Relaxed structures from a DFT study of a free-standing 0.68 nm thick (110) film of WSi2 (I4/mmm); 3 atomic layers, with 5.6 O atoms/nm² adsorbed in an ordered layer on the top face

They can include metastable forms, forms that only their symmetry keeps from distorting, and reference structures, such as a clean host or a free molecule. Many lattices were held, and may come from another functional.

A film (1 O, 6 Si and 3 W atoms), relaxed in PBEsol:
10
Lattice="4.5148 0 0 2.227 3.9273 0 0 0 19.5" pbc="T T F"
Si 2.289 1.33 7.362
Si 4.481 2.607 7.364
W 0.013 0.005 7.522
Si 1.125 0.653 9.643
Si 5.642 3.285 9.646
W 3.383 1.968 9.734
Si 2.293 1.338 11.952
Si 4.46 2.601 11.955
W 0.005 0.006 12.29
O 4.509 0 14.017

A film (1 O, 6 Si and 3 W atoms), relaxed in PBEsol:
10
Lattice="4.5148 0 0 2.227 3.9273 0 0 0 19.5" pbc="T T F"
Si 2.241 1.432 7.415
Si 4.41 2.695 7.415
W 4.471 0.098 7.588
Si 1.078 0.755 9.708
Si 5.573 3.373 9.708
W 3.326 2.063 9.788
W 2.291 3.84 11.848
Si 2.341 1.167 12.08
Si 4.591 2.478 12.08
O 3.106 2.441 13.186

A film (1 O, 6 Si and 3 W atoms), relaxed in r2SCAN:
10
Lattice="4.5148 0 0 2.227 3.9273 0 0 0 19.5" pbc="T T F"
Si 2.242 1.434 7.413
Si 4.407 2.696 7.413
W 4.469 0.1 7.584
Si 1.077 0.749 9.712
Si 5.578 3.371 9.712
W 3.327 2.061 9.777
W 2.287 3.847 11.855
Si 2.342 1.176 12.083
Si 4.583 2.481 12.083
O 3.114 2.427 13.186

A film (1 O, 6 Si and 3 W atoms), relaxed in PBEsol:
10
Lattice="4.5148 0 0 2.227 3.9273 0 0 0 19.5" pbc="T T F"
Si 2.258 1.248 7.457
Si 4.439 2.519 7.479
W 2.213 3.848 7.61
Si 1.105 0.583 9.75
Si 5.6 3.196 9.743
W 3.349 1.897 9.803
W 2.234 3.846 11.894
Si 4.508 2.719 12.067
Si 2.307 1.357 12.212
O 5.198 1.415 13.134

A film (1 O, 6 Si and 3 W atoms), relaxed in r2SCAN:
10
Lattice="4.5148 0 0 2.227 3.9273 0 0 0 19.5" pbc="T T F"
Si 2.262 1.25 7.455
Si 4.434 2.517 7.472
W 2.211 3.848 7.603
Si 5.601 3.197 9.744
Si 1.102 0.58 9.751
W 3.35 1.896 9.798
W 2.234 3.839 11.899
Si 4.506 2.717 12.078
Si 2.305 1.357 12.22
O 5.206 1.428 13.127
